Relaxed structures from a DFT study of SiH4 adsorbed on Mo/Si-terminated tetragonal MoSi2(110)

They can include metastable forms and reference structures, such as a clean host or a free molecule. Learned potentials proposed many of the starting structures, and made any amorphous part.

A slab (H4Mo28Si57), relaxed in rev-vdW-DF2 with the first 42 atoms held:
89
Lattice="12.0174 0 0 -6.0044 10.4182 0 0 0 22.5" pbc="T T F"
Si 10.746 0.245 6
Mo 8.155 0.744 6
Si 5.564 1.243 6
Si 3.021 1.733 6
Mo 0.43 2.232 6
Si 9.857 2.732 6
Si 7.314 3.222 6
Mo 4.723 3.721 6
Si 2.132 4.22 6
Si -0.411 4.71 6
Mo -3.002 5.209 6
Si 6.424 5.708 6
Si 3.881 6.198 6
Mo 1.29 6.697 6
Si -1.301 7.197 6
Si -3.844 7.686 6
Mo 5.583 8.186 6
Si 2.992 8.685 6
Si 0.449 9.175 6
Mo -2.142 9.674 6
Si -4.733 10.173 6
Mo 0 0 8.274
Si 9.426 0.499 8.274
Si 6.884 0.989 8.274
Mo 4.293 1.488 8.274
Si 1.702 1.988 8.274
Si -0.841 2.477 8.274
Mo 8.585 2.977 8.274
Si 5.994 3.476 8.274
Si 3.451 3.966 8.274
Mo 0.86 4.465 8.274
Si -1.731 4.964 8.274
Si 7.744 5.454 8.274
Mo 5.153 5.953 8.274
Si 2.562 6.452 8.274
Si 0.019 6.942 8.274
Mo -2.572 7.441 8.274
Si 6.854 7.941 8.274
Si 4.312 8.431 8.274
Mo 1.721 8.93 8.274
Si -0.871 9.429 8.274
Si -3.413 9.919 8.274
Mo 8.15 0.748 10.513
Mo 0.426 2.2 10.544
Mo 4.726 3.752 10.544
Mo -2.998 5.204 10.513
Mo 1.287 6.692 10.515
Si -3.805 7.678 10.509
Mo 5.582 8.185 10.534
Si 2.952 8.691 10.51
Mo -2.139 9.678 10.515
Si 10.726 0.248 10.576
Si 5.559 1.257 10.572
Si 3.022 1.74 10.583
Si 9.857 2.726 10.58
Si 7.312 3.225 10.58
Si 2.13 4.212 10.583
Si -0.407 4.694 10.572
Si 6.443 5.704 10.576
Si 3.862 6.199 10.578
Si -1.284 7.188 10.563
Si 0.432 9.181 10.563
Si -4.714 10.171 10.578
Si 6.986 7.914 12.639
Si 4.179 8.455 12.64
Mo 4.298 1.515 12.732
Mo 8.585 2.975 12.732
Mo 0.854 4.436 12.732
Mo -2.542 7.435 12.699
Mo 1.689 8.934 12.699
Si 6.894 0.99 12.819
Si -1.742 4.961 12.819
Mo 5.175 6.071 12.796
Si 0.052 6.926 12.832
Si -0.905 9.443 12.832
Mo 5.99 10.298 12.796
Si 9.37 0.507 12.861
Si 1.654 1.963 12.87
Si -0.813 2.431 12.865
Si 5.964 3.52 12.865
Si 3.498 3.988 12.87
Si 7.799 5.443 12.862
Si 2.503 6.448 12.868
Si -3.356 9.921 12.867
H 5.213 6.342 14.598
H 5.956 10.027 14.599
Si 5.584 8.186 14.67
H 6.78 7.949 15.548
H 4.39 8.422 15.551

A slab (H4Mo28Si57), relaxed in rev-vdW-DF2 with the first 42 atoms held:
89
Lattice="12.0174 0 0 -6.0044 10.4182 0 0 0 22.5" pbc="T T F"
Si 10.746 0.245 6
Mo 8.155 0.744 6
Si 5.564 1.243 6
Si 3.021 1.733 6
Mo 0.43 2.232 6
Si 9.857 2.732 6
Si 7.314 3.222 6
Mo 4.723 3.721 6
Si 2.132 4.22 6
Si -0.411 4.71 6
Mo -3.002 5.209 6
Si 6.424 5.708 6
Si 3.881 6.198 6
Mo 1.29 6.697 6
Si -1.301 7.197 6
Si -3.844 7.686 6
Mo 5.583 8.186 6
Si 2.992 8.685 6
Si 0.449 9.175 6
Mo -2.142 9.674 6
Si -4.733 10.173 6
Mo 0 0 8.274
Si 9.426 0.499 8.274
Si 6.884 0.989 8.274
Mo 4.293 1.488 8.274
Si 1.702 1.988 8.274
Si -0.841 2.477 8.274
Mo 8.585 2.977 8.274
Si 5.994 3.476 8.274
Si 3.451 3.966 8.274
Mo 0.86 4.465 8.274
Si -1.731 4.964 8.274
Si 7.744 5.454 8.274
Mo 5.153 5.953 8.274
Si 2.562 6.452 8.274
Si 0.019 6.942 8.274
Mo -2.572 7.441 8.274
Si 6.854 7.941 8.274
Si 4.312 8.431 8.274
Mo 1.721 8.93 8.274
Si -0.871 9.429 8.274
Si -3.413 9.919 8.274
Mo 8.171 0.747 10.515
Mo 0.43 2.232 10.531
Mo 4.706 3.718 10.515
Si 3.872 6.21 10.549
Mo 1.285 6.685 10.498
Mo 5.589 8.198 10.498
Si 3.002 8.673 10.549
Mo -2.127 9.695 10.55
Si 10.75 0.249 10.582
Si 5.574 1.251 10.558
Si 3.021 1.74 10.583
Si 9.855 2.725 10.583
Si 7.302 3.214 10.554
Si 2.128 4.216 10.582
Si -0.422 4.706 10.578
Mo 9 5.188 10.551
Si 6.425 5.732 10.562
Si -1.306 7.186 10.569
Si -3.837 7.697 10.569
Si 0.448 9.152 10.562
Si -4.722 10.177 10.577
Mo 0.022 0.011 12.727
Si 6.908 0.799 12.699
Si 5.97 3.666 12.699
Mo 0.839 4.454 12.727
Mo 5.13 6.013 12.698
Mo -2.572 7.441 12.723
Mo 1.744 8.871 12.699
Mo 4.413 1.534 12.824
Mo 8.466 2.93 12.824
Si 2.536 6.403 12.797
Si 0.041 6.921 12.802
Si 6.834 7.963 12.803
Si 4.338 8.479 12.797
Si 9.415 0.477 12.873
Si 1.699 2.002 12.853
Si -0.837 2.464 12.855
Si 3.465 3.988 12.874
Si -1.796 4.934 12.873
Si 7.763 5.502 12.885
Si -0.89 9.382 12.884
Si -3.346 9.947 12.872
H 4.702 1.655 14.618
H 8.232 2.824 14.624
Si 6.464 2.24 14.672
H 6.083 3.404 15.545
H 6.824 1.082 15.56

A slab (H4Mo28Si57), relaxed in rev-vdW-DF2 with the first 42 atoms held:
89
Lattice="12.0174 0 0 -6.0044 10.4182 0 0 0 22.5" pbc="T T F"
Si 10.746 0.245 6
Mo 8.155 0.744 6
Si 5.564 1.243 6
Si 3.021 1.733 6
Mo 0.43 2.232 6
Si 9.857 2.732 6
Si 7.314 3.222 6
Mo 4.723 3.721 6
Si 2.132 4.22 6
Si -0.411 4.71 6
Mo -3.002 5.209 6
Si 6.424 5.708 6
Si 3.881 6.198 6
Mo 1.29 6.697 6
Si -1.301 7.197 6
Si -3.844 7.686 6
Mo 5.583 8.186 6
Si 2.992 8.685 6
Si 0.449 9.175 6
Mo -2.142 9.674 6
Si -4.733 10.173 6
Mo 0 0 8.274
Si 9.426 0.499 8.274
Si 6.884 0.989 8.274
Mo 4.293 1.488 8.274
Si 1.702 1.988 8.274
Si -0.841 2.477 8.274
Mo 8.585 2.977 8.274
Si 5.994 3.476 8.274
Si 3.451 3.966 8.274
Mo 0.86 4.465 8.274
Si -1.731 4.964 8.274
Si 7.744 5.454 8.274
Mo 5.153 5.953 8.274
Si 2.562 6.452 8.274
Si 0.019 6.942 8.274
Mo -2.572 7.441 8.274
Si 6.854 7.941 8.274
Si 4.312 8.431 8.274
Mo 1.721 8.93 8.274
Si -0.871 9.429 8.274
Si -3.413 9.919 8.274
Mo 8.15 0.749 10.515
Mo 0.425 2.221 10.532
Mo 4.724 3.719 10.508
Mo -2.997 5.207 10.505
Mo 1.293 6.696 10.52
Mo 5.594 8.198 10.54
Mo -2.137 9.672 10.519
Si 10.732 0.246 10.564
Si 5.563 1.245 10.57
Si 3.021 1.731 10.567
Si 9.857 2.732 10.572
Si 7.31 3.227 10.565
Si 2.134 4.22 10.565
Si -0.408 4.708 10.565
Si 6.426 5.707 10.561
Si 3.887 6.206 10.577
Si -1.296 7.191 10.565
Si -3.842 7.685 10.575
Si 2.992 8.689 10.57
Si 0.447 9.175 10.566
Si -4.727 10.164 10.563
Mo 4.283 1.494 12.722
Mo 8.574 2.987 12.718
Mo 0.859 4.449 12.719
Mo 5.167 5.955 12.715
Mo -2.56 7.426 12.721
Mo 1.715 8.937 12.711
Mo 0.001 0.005 12.789
Si 9.387 0.508 12.815
Si 6.902 0.993 12.821
Si 1.686 2.004 12.812
Si -0.831 2.499 12.846
Si 5.961 3.474 12.819
Si 3.49 3.977 12.811
Si -1.756 4.954 12.807
Si 7.773 5.459 12.799
Si 2.527 6.446 12.84
Si 0.051 6.946 12.823
Si -0.896 9.429 12.833
Si -3.37 9.903 12.832
Si 6.85 7.918 12.861
Si 4.276 8.372 12.983
H 0.431 0.421 14.487
H 4.127 8.41 14.722
Si 5.256 9.578 15.005
H 10.333 0.016 15.819
H 6.114 8.76 15.919
